Relaxed structures: Pmc21 ScAlN2(100) [wurtzite (11-20)] on P-4m2 InGaSb2(100) [zincblende (110)]

4 cells of ScAlN2(100) on 4 of InGaSb2(100), with [01-1] along [011]; the film is strained by +1.4% and −4.1% in the plane and +1.6% along its normal. The learned potential PET-MAD placed the film on the substrate, for up to three pairs of terminations. DFT then relaxed up to 6 Å on each side of the interface, with the rest of the substrate held and the rest of the film rigid, and the same atoms of each slab alone.

The strained slab of Pmc21 ScAlN2(100) [wurtzite (11-20)] alone (48 Al, 96 N and 48 Sc atoms), relaxed in r2SCAN+rVV10:
192
Lattice="4.4447 6.3882 0 -13.3339 6.3882 0 0 0 32" pbc="T T F"
N -2.606 1.456 6.7
N -1.457 4.292 6.73
N -9.273 4.651 6.7
N 4.098 5.889 6.73
N -3.717 6.248 6.7
N -8.124 7.486 6.73
N -2.569 9.083 6.73
N -10.384 9.442 6.7
Al -0.867 1.189 6.991
Al -2.843 3.194 7.006
Al -7.534 4.383 6.991
Al 2.713 4.791 7.006
Al -1.978 5.98 6.991
Al -9.51 6.388 7.006
Al -3.954 7.985 7.006
Al -8.645 9.174 6.991
Sc -0.332 4.086 8.381
Sc -4.549 5.428 8.365
Sc 1.006 7.025 8.365
Sc -6.999 7.28 8.381
Sc -11.216 8.622 8.365
Sc -1.443 8.877 8.381
Sc -5.661 10.219 8.365
Sc -8.11 12.071 8.381
N 0.036 1.951 8.451
N -3.984 3.386 8.465
N 1.572 4.983 8.465
N -6.631 5.145 8.451
N -10.651 6.58 8.465
N -1.075 6.742 8.451
N -5.095 8.177 8.465
N -7.742 9.936 8.451
Al -0.707 1.313 10.122
N -2.554 1.396 10.082
Al -3.031 3.202 10.126
N -1.48 4.246 10.09
Al -7.374 4.507 10.122
N -9.221 4.59 10.082
Al 2.525 4.799 10.126
Al -1.818 6.104 10.122
N -3.665 6.187 10.082
Al -9.698 6.396 10.126
N -8.147 7.44 10.09
Al -4.142 7.993 10.126
N -2.591 9.037 10.09
Al -8.485 9.298 10.122
N -10.332 9.381 10.082
N -9.258 12.232 10.09
N 0.065 1.93 11.784
N -3.991 3.35 11.783
Sc -0.373 4.074 11.785
N 1.565 4.947 11.783
N -6.602 5.124 11.784
Sc -4.508 5.422 11.783
N -10.658 6.545 11.783
N -1.047 6.721 11.784
Sc 1.048 7.019 11.783
Sc -7.04 7.269 11.785
N -5.102 8.142 11.783
Sc -11.175 8.616 11.783
Sc -1.484 8.866 11.785
N -7.714 9.915 11.784
Sc -5.619 10.213 11.783
Sc -8.151 12.06 11.785
Al -0.697 1.325 13.47
N -2.542 1.414 13.47
Al -3.049 3.202 13.469
N -1.498 4.247 13.47
Al -7.364 4.519 13.47
N -9.209 4.608 13.47
Al 2.507 4.799 13.469
N 4.057 5.844 13.47
Al -1.809 6.116 13.47
N -3.653 6.205 13.47
Al -9.716 6.396 13.469
N -8.165 7.441 13.47
Al -4.16 7.994 13.469
N -2.61 9.038 13.47
Al -8.476 9.31 13.47
N -10.32 9.399 13.47
N 0.065 1.93 15.157
N -3.991 3.35 15.156
Sc -0.373 4.074 15.158
N 1.565 4.947 15.156
N -6.602 5.124 15.157
Sc -4.508 5.422 15.156
N -10.658 6.545 15.156
N -1.047 6.721 15.157
Sc 1.048 7.019 15.156
Sc -7.04 7.269 15.158
N -5.102 8.142 15.156
Sc -11.175 8.616 15.156
Sc -1.484 8.866 15.158
N -7.714 9.915 15.157
Sc -5.619 10.213 15.156
Sc -8.151 12.06 15.158
Al -0.697 1.325 16.843
N -2.542 1.414 16.843
Al -3.049 3.202 16.843
N -1.498 4.247 16.843
Al -7.364 4.519 16.843
N -9.209 4.608 16.843
Al 2.507 4.799 16.843
N 4.057 5.844 16.843
Al -1.809 6.116 16.843
N -3.653 6.205 16.843
Al -9.716 6.396 16.843
N -8.165 7.441 16.843
Al -4.16 7.994 16.843
N -2.61 9.038 16.843
Al -8.476 9.31 16.843
N -10.32 9.399 16.843
N 0.065 1.93 18.53
N -3.991 3.35 18.529
Sc -0.373 4.074 18.531
N 1.565 4.947 18.529
N -6.602 5.124 18.53
Sc -4.508 5.422 18.53
N -10.658 6.545 18.529
N -1.047 6.721 18.53
Sc 1.048 7.019 18.53
Sc -7.04 7.269 18.531
N -5.102 8.142 18.529
Sc -11.175 8.616 18.53
Sc -1.484 8.866 18.531
N -7.714 9.915 18.53
Sc -5.619 10.213 18.53
Sc -8.151 12.06 18.531
Al -0.697 1.325 20.217
N -2.542 1.414 20.217
Al -3.049 3.202 20.216
N -1.498 4.247 20.217
Al -7.364 4.519 20.217
N -9.209 4.608 20.217
Al 2.507 4.799 20.216
N 4.057 5.844 20.217
Al -1.809 6.116 20.217
N -3.653 6.205 20.217
Al -9.716 6.396 20.216
N -8.165 7.441 20.217
Al -4.16 7.994 20.216
N -2.61 9.038 20.217
Al -8.476 9.31 20.217
N -10.32 9.399 20.217
N 0.053 1.947 21.88
N -3.997 3.35 21.88
Sc -0.382 4.086 21.91
N 1.558 4.947 21.88
N -6.615 5.141 21.88
Sc -4.515 5.428 21.898
N -10.664 6.544 21.88
N -1.059 6.738 21.88
Sc 1.04 7.025 21.898
Sc -7.049 7.28 21.91
N -5.109 8.141 21.88
Sc -11.182 8.622 21.898
Sc -1.493 8.877 21.91
N -7.726 9.932 21.88
Sc -5.627 10.219 21.898
Sc -8.16 12.071 21.91
N -2.552 1.409 23.62
Al -0.686 1.377 23.584
Al -3.088 3.216 23.587
N -1.509 4.276 23.628
N -9.219 4.603 23.62
Al -7.353 4.571 23.584
Al 2.468 4.813 23.587
N 4.047 5.873 23.628
N -3.663 6.2 23.62
Al -1.797 6.168 23.584
Al -9.755 6.41 23.587
N -8.176 7.47 23.628
Al -4.199 8.007 23.587
N -2.62 9.067 23.628
N -10.33 9.394 23.62
Al -8.464 9.362 23.584
N 0.112 2.056 25.16
N -4.106 3.372 25.169
N 1.449 4.969 25.169
N -6.555 5.25 25.16
N -10.773 6.566 25.169
N -0.999 6.848 25.16
N -5.217 8.163 25.169
N -7.666 10.042 25.16
Sc -0.388 4.127 25.3
Sc -4.552 5.431 25.282
Sc 1.004 7.028 25.282
Sc -7.055 7.321 25.3
Sc -11.218 8.625 25.282
Sc -1.499 8.918 25.3
Sc -5.663 10.222 25.282
Sc -8.166 12.112 25.3

The interface (48 Al, 20 Ga, 20 In, 96 N, 40 Sb and 48 Sc atoms), relaxed in r2SCAN+rVV10:
272
Lattice="4.4447 6.3882 0 -13.3339 6.3882 0 0 0 56" pbc="T T F"
Sb -6.674 4.46 7.565
Sb -2.229 4.46 7.565
Sb 2.215 4.46 7.565
Sb -6.674 10.848 7.565
In -8.896 5.939 8.316
In -4.452 5.939 8.316
In -0.007 5.939 8.316
In -8.896 12.327 8.316
Ga -6.662 3.246 9.948
Ga -2.217 3.246 9.948
Ga 2.228 3.246 9.948
Ga -6.662 9.634 9.948
Sb 0.003 1.752 10.007
Sb -8.886 8.14 10.007
Sb -4.441 8.14 10.007
Sb 0.003 8.14 10.007
In 0 0 12.225
Sb -6.667 4.681 12.225
Sb -2.222 4.681 12.225
Sb 2.222 4.681 12.225
In -8.889 6.388 12.225
In -4.445 6.388 12.225
In 0 6.388 12.225
Sb -6.667 11.069 12.225
Sb 0 1.708 14.447
Ga -6.667 3.194 14.447
Ga -2.222 3.194 14.447
Ga 2.222 3.194 14.447
Sb -8.889 8.096 14.447
Sb -4.445 8.096 14.447
Sb 0 8.096 14.447
Ga -6.667 9.582 14.447
In 0 0 16.669
Sb -6.667 4.681 16.669
Sb -2.222 4.681 16.669
Sb 2.222 4.681 16.669
In -8.889 6.388 16.669
In -4.445 6.388 16.669
In 0 6.388 16.669
Sb -6.667 11.069 16.669
Sb 0 1.708 18.892
Ga -6.667 3.194 18.892
Ga -2.222 3.194 18.892
Ga 2.222 3.194 18.892
Sb -8.889 8.096 18.892
Sb -4.445 8.096 18.892
Sb 0 8.096 18.892
Ga -6.667 9.582 18.892
In 0 0 21.114
Sb -6.667 4.681 21.114
Sb -2.222 4.681 21.114
Sb 2.222 4.681 21.114
In -8.889 6.388 21.114
In -4.445 6.388 21.114
In 0 6.388 21.114
Sb -6.667 11.069 21.114
Sb 0.012 1.822 23.171
Sb -4.495 8.076 23.306
Ga -11.057 9.579 23.284
Ga -2.228 3.236 23.38
Sb -8.858 8.057 23.412
Sb -0.011 8.095 23.408
Ga -6.671 9.616 23.384
Ga -2.26 9.561 23.393
In -0.03 0.139 25.315
Sb 2.347 4.686 25.442
In -4.598 6.214 25.371
In -8.836 6.305 25.648
In 0.058 6.302 25.596
Sb -6.747 11.15 25.623
Sb -2.275 4.682 25.692
Sb -6.724 4.432 25.815
Sb 0.261 1.861 27.44
Sb -4.737 7.888 27.568
Ga 2.182 3.629 27.871
Sb -8.926 8.098 27.949
Ga -2.481 8.938 27.906
Ga -6.648 9.905 27.994
Ga -2.072 3.447 28.072
Sb 0.148 7.943 28.055
Sc -2.313 6.533 29.664
Sc -5.253 3.734 29.829
N -1.907 4.444 29.786
Sc -7.963 5.053 29.773
Sc -11.829 6.573 29.768
Sc -9.048 10.406 29.801
N -6.906 10.805 29.751
Sc -1.121 1.541 29.939
Sc 0.302 4.576 29.918
N -0.344 7.103 29.936
N -8.409 7.285 29.856
Sc -6.342 7.652 29.86
N -2.737 9.416 29.896
N -6.016 5.655 30.179
N 4.047 6.001 30.286
N 0.481 2.619 30.433
N -3.315 6.766 31.427
N -5.486 8.654 31.43
Al -2.524 3.743 31.522
N -8.897 5.073 31.542
N -10.995 7.103 31.547
Al -3.603 8.648 31.475
N -9.96 9.916 31.547
Al -6.019 10.448 31.476
N -2.325 1.881 31.551
N -4.353 3.914 31.592
N 1.203 5.412 31.575
Al -9.184 6.96 31.576
Al 0.631 7.184 31.57
Al -4.861 5.714 31.688
Al -11.543 8.886 31.704
Al 3.034 5.402 31.757
Sc -1.067 1.778 33.201
Sc -5.198 3.047 33.241
N -1.766 4.386 33.194
Sc -7.715 4.947 33.211
Sc -11.871 6.276 33.22
Sc -2.21 6.532 33.179
N -8.385 7.57 33.221
Sc -6.292 7.928 33.217
N -2.863 9.191 33.208
Sc -8.827 9.688 33.23
N -6.905 10.571 33.206
Sc 0.324 4.673 33.267
N -5.791 5.866 33.31
N 3.819 6.041 33.335
N -0.283 7.363 33.261
N 0.867 2.625 33.354
N -2.169 1.9 34.92
Al -2.479 3.769 34.92
N -4.324 3.858 34.92
N -8.836 5.094 34.92
Al 3.077 5.366 34.92
N 1.232 5.455 34.92
Al -4.831 5.646 34.919
N -3.28 6.691 34.92
Al -9.146 6.963 34.92
N -10.991 7.052 34.92
Al 0.725 7.243 34.919
N -5.435 8.649 34.92
Al -3.59 8.56 34.92
Al -11.498 8.841 34.919
N -9.947 9.885 34.92
Al -5.942 10.438 34.919
Sc -1.044 1.727 36.608
N 0.894 2.6 36.606
Sc -5.178 3.075 36.606
N -1.717 4.374 36.607
Sc 0.377 4.672 36.606
Sc -7.711 4.921 36.608
N -5.772 5.794 36.606
N 3.839 5.971 36.607
Sc -11.845 6.269 36.606
Sc -2.155 6.518 36.608
N -0.217 7.391 36.606
N -8.384 7.568 36.607
Sc -6.29 7.866 36.606
N -2.828 9.165 36.607
Sc -8.822 9.713 36.608
N -6.884 10.585 36.606
N -2.169 1.9 38.293
Al -2.479 3.769 38.293
N -4.324 3.858 38.293
N -8.836 5.094 38.293
Al 3.077 5.366 38.293
N 1.232 5.455 38.293
Al -4.831 5.646 38.292
N -3.28 6.691 38.293
Al -9.146 6.963 38.293
N -10.991 7.052 38.293
Al 0.725 7.243 38.292
N -5.435 8.649 38.293
Al -3.59 8.56 38.293
Al -11.498 8.841 38.292
N -9.947 9.885 38.293
Al -5.942 10.438 38.292
Sc -1.044 1.727 39.981
N 0.894 2.6 39.979
Sc -5.178 3.075 39.98
N -1.717 4.374 39.98
Sc 0.377 4.672 39.98
Sc -7.711 4.921 39.981
N -5.772 5.794 39.979
N 3.839 5.971 39.98
Sc -11.845 6.269 39.98
Sc -2.155 6.518 39.981
N -0.217 7.391 39.979
N -8.384 7.568 39.98
Sc -6.29 7.866 39.98
N -2.828 9.165 39.98
Sc -8.822 9.713 39.981
N -6.884 10.585 39.979
N -2.169 1.9 41.666
Al -2.479 3.769 41.666
N -4.324 3.858 41.666
N -8.836 5.094 41.666
Al 3.077 5.366 41.666
N 1.232 5.455 41.666
Al -4.831 5.646 41.666
N -3.28 6.691 41.666
Al -9.146 6.963 41.666
N -10.991 7.052 41.666
Al 0.725 7.243 41.666
N -5.435 8.649 41.666
Al -3.59 8.56 41.666
Al -11.498 8.841 41.666
N -9.947 9.885 41.666
Al -5.942 10.438 41.666
Sc -1.044 1.727 43.354
N 0.894 2.6 43.352
Sc -5.178 3.075 43.353
N -1.717 4.374 43.353
Sc 0.377 4.672 43.353
Sc -7.711 4.921 43.354
N -5.772 5.794 43.352
N 3.839 5.971 43.353
Sc -11.845 6.269 43.353
Sc -2.155 6.518 43.354
N -0.217 7.391 43.352
N -8.384 7.568 43.353
Sc -6.29 7.866 43.353
N -2.828 9.165 43.353
Sc -8.822 9.713 43.354
N -6.884 10.585 43.352
Al -2.488 3.764 45.009
Al 3.067 5.361 45.009
Al -4.816 5.652 45.004
Al -9.155 6.958 45.009
Al 0.74 7.249 45.004
Al -3.599 8.555 45.009
Al -11.482 8.846 45.004
Al -5.927 10.443 45.004
N -2.153 1.906 45.053
N -4.335 3.848 45.059
N -8.82 5.1 45.053
N 1.221 5.445 45.059
N -3.264 6.697 45.053
N -11.002 7.042 45.059
N -5.446 8.639 45.059
N -9.931 9.892 45.053
N 0.899 2.637 46.671
N -1.745 4.394 46.686
N -5.768 5.831 46.671
N 3.811 5.991 46.686
N -0.212 7.428 46.671
N -8.412 7.588 46.686
N -2.856 9.185 46.686
N -6.879 10.622 46.671
Sc -1.006 1.736 46.756
Sc -5.218 3.079 46.768
Sc 0.338 4.676 46.768
Sc -7.673 4.93 46.756
Sc -11.885 6.273 46.768
Sc -2.117 6.527 46.756
Sc -6.329 7.87 46.768
Sc -8.784 9.721 46.756
Al -2.659 3.629 48.122
Al 2.897 5.226 48.122
Al -4.618 5.638 48.11
Al -9.326 6.823 48.122
Al 0.938 7.236 48.11
Al -3.77 8.42 48.122
Al -11.285 8.832 48.11
Al -5.729 10.43 48.11
N -2.129 1.948 48.408
N -4.392 3.904 48.436
N -8.796 5.142 48.408
N 1.164 5.501 48.436
N -3.24 6.739 48.408
N -11.059 7.098 48.436
N -5.503 8.695 48.436
N -9.907 9.933 48.408

The strained slab of Pmc21 ScAlN2(100) [wurtzite (11-20)] alone (48 Al, 96 N and 48 Sc atoms), relaxed in r2SCAN+rVV10:
192
Lattice="4.4447 6.3882 0 -13.3339 6.3882 0 0 0 32" pbc="T T F"
Sc -1.076 1.753 6.718
Sc -5.227 3.06 6.732
Sc 0.328 4.657 6.732
Sc -7.743 4.947 6.718
Sc -11.894 6.254 6.732
Sc -2.187 6.544 6.718
Sc -6.339 7.851 6.732
Sc -8.854 9.738 6.718
N 0.756 2.613 6.845
N -5.911 5.807 6.845
N -0.355 7.404 6.845
N -7.022 10.599 6.845
N -1.678 4.502 6.859
N 3.878 6.099 6.859
N -8.345 7.696 6.859
N -2.789 9.293 6.859
N -2.195 1.912 8.38
N -4.346 3.838 8.383
Al -2.485 3.795 8.426
N -8.862 5.106 8.38
N 1.21 5.435 8.383
Al 3.071 5.392 8.426
Al -4.875 5.639 8.421
N -3.306 6.703 8.38
N -11.013 7.032 8.383
Al -9.152 6.989 8.426
Al 0.681 7.237 8.421
N -5.457 8.63 8.383
Al -3.596 8.586 8.426
Al -11.541 8.834 8.421
N -9.973 9.897 8.38
Al -5.986 10.431 8.421
Sc -1.063 1.726 10.087
N 0.874 2.591 10.118
Sc -5.201 3.068 10.094
N -1.744 4.383 10.119
Sc 0.355 4.665 10.094
Sc -7.729 4.92 10.087
N -5.793 5.785 10.118
N 3.812 5.98 10.119
Sc -11.868 6.262 10.094
Sc -2.174 6.517 10.087
N -0.237 7.382 10.118
N -8.411 7.577 10.119
Sc -6.312 7.859 10.094
N -2.855 9.174 10.119
Sc -8.841 9.711 10.087
N -6.904 10.576 10.118
N -2.182 1.883 11.783
N -4.337 3.841 11.783
Al -2.492 3.752 11.783
N -8.849 5.077 11.783
Al 3.064 5.349 11.783
N 1.219 5.438 11.783
Al -4.843 5.63 11.782
N -3.293 6.675 11.783
Al -9.159 6.946 11.783
N -11.004 7.035 11.783
Al 0.712 7.227 11.782
Al -3.603 8.543 11.783
N -5.448 8.632 11.783
Al -11.511 8.824 11.782
N -9.96 9.869 11.783
Al -5.955 10.421 11.782
Sc -1.056 1.711 13.471
N 0.882 2.584 13.469
Sc -5.191 3.058 13.469
N -1.73 4.358 13.47
Sc 0.365 4.655 13.469
Sc -7.723 4.905 13.471
N -5.785 5.778 13.469
N 3.826 5.955 13.47
Sc -11.858 6.253 13.469
Sc -2.167 6.502 13.471
N -0.229 7.375 13.469
N -8.397 7.552 13.47
Sc -6.302 7.85 13.469
N -2.841 9.149 13.47
Sc -8.835 9.696 13.471
N -6.896 10.569 13.469
N -2.182 1.883 15.156
N -4.337 3.841 15.156
Al -2.492 3.752 15.156
N -8.849 5.077 15.156
Al 3.064 5.349 15.156
N 1.219 5.438 15.156
Al -4.843 5.63 15.155
N -3.293 6.675 15.156
Al -9.159 6.946 15.156
N -11.004 7.035 15.156
Al 0.712 7.227 15.155
Al -3.603 8.543 15.156
N -5.448 8.632 15.156
Al -11.511 8.824 15.155
N -9.96 9.869 15.156
Al -5.955 10.421 15.155
Sc -1.056 1.711 16.844
N 0.882 2.584 16.842
Sc -5.191 3.058 16.843
N -1.73 4.358 16.843
Sc 0.365 4.655 16.843
Sc -7.723 4.905 16.844
N -5.785 5.778 16.842
N 3.826 5.955 16.843
Sc -11.858 6.253 16.843
Sc -2.167 6.502 16.844
N -0.229 7.375 16.842
N -8.397 7.552 16.843
Sc -6.302 7.85 16.843
N -2.841 9.149 16.843
Sc -8.835 9.696 16.844
N -6.896 10.569 16.842
N -2.182 1.883 18.529
N -4.337 3.841 18.529
Al -2.492 3.752 18.529
N -8.849 5.077 18.529
Al 3.064 5.349 18.529
N 1.219 5.438 18.529
Al -4.843 5.63 18.529
N -3.293 6.675 18.529
Al -9.159 6.946 18.529
N -11.004 7.035 18.529
Al 0.712 7.227 18.529
Al -3.603 8.543 18.529
N -5.448 8.632 18.529
Al -11.511 8.824 18.529
N -9.96 9.869 18.529
Al -5.955 10.421 18.529
Sc -1.056 1.711 20.217
N 0.882 2.584 20.215
Sc -5.191 3.058 20.216
N -1.73 4.358 20.216
Sc 0.365 4.655 20.216
Sc -7.723 4.905 20.217
N -5.785 5.778 20.215
N 3.826 5.955 20.216
Sc -11.858 6.253 20.216
Sc -2.167 6.502 20.217
N -0.229 7.375 20.215
N -8.397 7.552 20.216
Sc -6.302 7.85 20.216
N -2.841 9.149 20.216
Sc -8.835 9.696 20.217
N -6.896 10.569 20.215
N -2.165 1.89 21.916
Al -2.501 3.747 21.872
N -4.348 3.832 21.922
N -8.832 5.084 21.916
Al 3.055 5.344 21.872
N 1.208 5.429 21.922
Al -4.828 5.635 21.867
N -3.277 6.681 21.916
Al -9.168 6.941 21.872
N -11.014 7.026 21.922
Al 0.728 7.232 21.867
Al -3.612 8.539 21.872
N -5.459 8.623 21.922
Al -11.495 8.829 21.867
N -9.944 9.875 21.916
Al -5.939 10.426 21.867
N 0.886 2.62 23.534
N -1.757 4.378 23.549
N -5.781 5.814 23.534
N 3.798 5.974 23.549
N -0.225 7.411 23.534
N -8.425 7.572 23.549
N -2.869 9.169 23.549
N -6.892 10.606 23.534
Sc -1.019 1.719 23.619
Sc -5.231 3.063 23.631
Sc 0.325 4.66 23.631
Sc -7.686 4.913 23.619
Sc -11.898 6.257 23.631
Sc -2.13 6.51 23.619
Sc -6.342 7.854 23.631
Sc -8.797 9.704 23.619
Al -2.671 3.612 24.985
Al 2.884 5.21 24.985
Al -4.631 5.622 24.973
Al -9.339 6.807 24.985
Al 0.925 7.219 24.973
Al -3.783 8.404 24.985
Al -11.298 8.816 24.973
Al -5.742 10.413 24.973
N -2.142 1.931 25.271
N -4.405 3.887 25.299
N -8.809 5.125 25.271
N 1.151 5.484 25.299
N -3.253 6.722 25.271
N -11.071 7.081 25.299
N -5.516 8.678 25.299
N -9.92 9.916 25.271

The interface (48 Al, 20 Ga, 20 In, 96 N, 40 Sb and 48 Sc atoms), relaxed in r2SCAN+rVV10:
272
Lattice="4.4447 6.3882 0 -13.3339 6.3882 0 0 0 56" pbc="T T F"
Sb -0.003 1.559 7.401
Sb -8.892 7.947 7.401
Sb -4.447 7.947 7.401
Sb -0.003 7.947 7.401
Ga -2.225 2.757 8.261
Ga -11.115 9.146 8.261
Ga -6.67 9.146 8.261
Ga -2.225 9.146 8.261
In 0.003 0.08 9.834
In -8.887 6.468 9.834
In -4.442 6.468 9.834
In 0.003 6.468 9.834
Sb -6.668 4.735 9.994
Sb -2.223 4.736 9.994
Sb 2.222 4.736 9.994
Sb -6.668 11.124 9.994
Sb 0 1.708 12.162
Ga -6.667 3.194 12.162
Ga -2.222 3.194 12.162
Ga 2.222 3.194 12.162
Sb -8.889 8.096 12.162
Sb -4.445 8.096 12.162
Sb 0 8.096 12.162
Ga -6.667 9.582 12.162
In 0 0 14.384
Sb -6.667 4.681 14.384
Sb -2.222 4.681 14.384
Sb 2.222 4.681 14.384
In -8.889 6.388 14.384
In -4.445 6.388 14.384
In 0 6.388 14.384
Sb -6.667 11.069 14.384
Sb 0 1.708 16.606
Ga -6.667 3.194 16.606
Ga -2.222 3.194 16.606
Ga 2.222 3.194 16.606
Sb -8.889 8.096 16.606
Sb -4.445 8.096 16.606
Sb 0 8.096 16.606
Ga -6.667 9.582 16.606
In 0 0 18.828
Sb -6.667 4.681 18.828
Sb -2.222 4.681 18.828
Sb 2.222 4.681 18.828
In -8.889 6.388 18.828
In -4.445 6.388 18.828
In 0 6.388 18.828
Sb -6.667 11.069 18.828
Sb 0 1.708 21.051
Ga -6.667 3.194 21.051
Ga -2.222 3.194 21.051
Ga 2.222 3.194 21.051
Sb -8.889 8.096 21.051
Sb -4.445 8.096 21.051
Sb 0 8.096 21.051
Ga -6.667 9.582 21.051
Sb 2.238 4.785 23.123
Sb -6.744 4.658 23.231
Sb -2.231 4.766 23.18
In -13.255 6.372 23.247
In -4.522 6.375 23.298
In -8.907 6.453 23.365
In 0.004 6.471 23.355
Sb -6.615 11.013 23.388
Ga 2.153 3.372 25.302
Ga -2.35 9.458 25.335
Sb 0.064 1.769 25.359
Ga -2.118 3.351 25.389
Sb -8.953 8.223 25.603
Sb 0.022 8.226 25.6
Sb -4.484 7.88 25.698
Ga -6.613 9.533 25.688
Sb 2.384 4.859 27.411
Sb -6.886 4.452 27.535
In -4.505 5.747 27.654
In -0.069 0.472 27.845
Sb -1.945 4.338 27.863
In -8.796 6.629 27.923
In 0.05 6.628 27.944
Sb -6.666 11.1 28.037
Sc -4.511 3.349 29.942
Sc -11.206 7.117 29.943
N -9.116 7.543 29.914
Sc -5.64 7.976 29.941
Sc -9.589 9.702 29.931
N -6.115 10.247 29.905
Sc -8.467 4.169 29.968
N -5.077 5.917 29.978
N 0.407 7.518 29.982
Sc -1.906 1.194 30.095
Sc 1.107 4.622 30.066
Sc -3.031 6.204 30.206
N 1.844 2.709 30.418
N -3.778 8.595 30.356
N 2.821 5.601 30.485
N -2.894 4.195 30.656
N -5.631 3.393 31.632
N -7.761 5.297 31.551
Al -5.878 5.271 31.646
Al -8.225 7.105 31.611
N -1.002 2.114 31.706
N -0.018 4.926 31.722
N -12.133 6.609 31.678
Al -0.249 6.807 31.707
N -6.634 8.083 31.691
Al -6.889 9.964 31.688
N -8.699 10.155 31.693
N -2.063 6.908 31.837
Al -2.643 8.648 31.841
Al -9.249 11.936 31.842
Al 0.842 2.097 31.899
Al -1.569 3.895 31.866
Sc -4.389 3.22 33.305
Sc -1.84 1.353 33.437
Sc -8.463 4.55 33.373
Sc 1.225 4.83 33.375
N -5.064 5.818 33.352
Sc -10.998 6.347 33.374
N -9.08 7.239 33.373
N 0.532 7.44 33.367
Sc -5.455 7.966 33.364
Sc -9.582 9.325 33.379
N -6.115 10.609 33.354
N 1.653 2.699 33.489
N -2.448 4.016 33.544
N 3.165 5.679 33.495
Sc -2.946 6.073 33.455
N -3.546 8.871 33.495
Al 0.921 2.019 35.088
N -0.924 2.108 35.088
N -5.436 3.344 35.088
Al -1.431 3.896 35.087
N 0.12 4.941 35.088
Al -5.746 5.213 35.088
N -7.591 5.302 35.088
N -12.102 6.538 35.088
Al -0.19 6.81 35.088
N -2.035 6.899 35.088
Al -8.097 7.09 35.087
N -6.547 8.135 35.088
Al -2.542 8.687 35.087
Al -6.857 10.004 35.088
N -8.702 10.093 35.088
Al -9.209 11.882 35.087
Sc -1.778 1.325 36.774
N 1.683 2.624 36.775
Sc -4.31 3.171 36.776
N -2.372 4.044 36.774
Sc -8.445 4.519 36.774
Sc 1.245 4.768 36.776
N 3.184 5.641 36.774
N -4.984 5.818 36.775
Sc -2.889 6.116 36.774
Sc -10.977 6.365 36.776
N -9.039 7.238 36.774
N 0.572 7.415 36.775
Sc -5.421 7.962 36.776
N -3.483 8.835 36.774
Sc -9.556 9.31 36.774
N -6.095 10.609 36.775
Al 0.921 2.019 38.461
N -0.924 2.108 38.461
N -5.436 3.344 38.461
Al -1.431 3.896 38.46
N 0.12 4.941 38.461
Al -5.746 5.213 38.461
N -7.591 5.302 38.461
N -12.102 6.538 38.461
Al -0.19 6.81 38.461
N -2.035 6.899 38.461
Al -8.097 7.09 38.46
N -6.547 8.135 38.461
Al -2.542 8.687 38.46
Al -6.857 10.004 38.461
N -8.702 10.093 38.461
Al -9.209 11.882 38.46
Sc -1.778 1.325 40.148
N 1.683 2.624 40.148
Sc -4.31 3.171 40.149
N -2.372 4.044 40.147
Sc -8.445 4.519 40.148
Sc 1.245 4.768 40.149
N 3.184 5.641 40.147
N -4.984 5.818 40.148
Sc -2.889 6.116 40.148
Sc -10.977 6.365 40.149
N -9.039 7.238 40.147
N 0.572 7.415 40.148
Sc -5.421 7.962 40.149
N -3.483 8.835 40.147
Sc -9.556 9.31 40.148
N -6.095 10.609 40.148
Al 0.921 2.019 41.834
N -0.924 2.108 41.834
N -5.436 3.344 41.834
Al -1.431 3.896 41.834
N 0.12 4.941 41.834
Al -5.746 5.213 41.834
N -7.591 5.302 41.834
N -12.102 6.538 41.834
Al -0.19 6.81 41.834
N -2.035 6.899 41.834
Al -8.097 7.09 41.834
N -6.547 8.135 41.834
Al -2.542 8.687 41.834
Al -6.857 10.004 41.834
N -8.702 10.093 41.834
Al -9.209 11.882 41.834
Sc -1.778 1.325 43.521
N 1.683 2.624 43.521
Sc -4.31 3.171 43.522
N -2.372 4.044 43.52
Sc -8.445 4.519 43.521
Sc 1.245 4.768 43.522
N 3.184 5.641 43.52
N -4.984 5.818 43.521
Sc -2.889 6.116 43.521
Sc -10.977 6.365 43.522
N -9.039 7.238 43.52
N 0.572 7.415 43.521
Sc -5.421 7.962 43.522
N -3.483 8.835 43.52
Sc -9.556 9.31 43.521
N -6.095 10.609 43.521
Al 0.912 2.014 45.177
N -0.934 2.098 45.227
N -5.419 3.35 45.221
Al -1.415 3.901 45.172
N 0.136 4.947 45.221
Al -5.755 5.208 45.177
N -7.601 5.292 45.227
N -12.086 6.544 45.221
Al -0.199 6.805 45.177
N -2.046 6.889 45.227
Al -8.082 7.096 45.172
N -6.53 8.141 45.221
Al -2.526 8.693 45.172
Al -6.866 9.999 45.177
N -8.713 10.083 45.227
Al -9.193 11.887 45.172
N -2.368 4.081 46.839
N 3.188 5.678 46.839
N -9.035 7.275 46.839
N -3.479 8.872 46.839
Sc -1.818 1.329 46.936
N 1.655 2.644 46.854
Sc -4.273 3.18 46.924
Sc -8.485 4.523 46.936
Sc 1.283 4.777 46.924
N -5.011 5.838 46.854
Sc -2.929 6.12 46.936
Sc -10.94 6.374 46.924
N 0.544 7.435 46.854
Sc -5.384 7.971 46.924
Sc -9.596 9.314 46.936
N -6.123 10.629 46.854
Al 0.742 1.879 48.29
Al -1.218 3.888 48.278
Al -5.925 5.073 48.29
Al -0.37 6.67 48.29
Al -7.885 7.082 48.278
Al -2.329 8.679 48.278
Al -7.037 9.864 48.29
Al -8.996 11.873 48.278
N -0.991 2.153 48.604
N -5.396 3.392 48.576
N 0.16 4.989 48.576
N -7.658 5.348 48.604
N -12.063 6.586 48.576
N -2.103 6.944 48.604
N -6.507 8.183 48.576
N -8.77 10.139 48.604
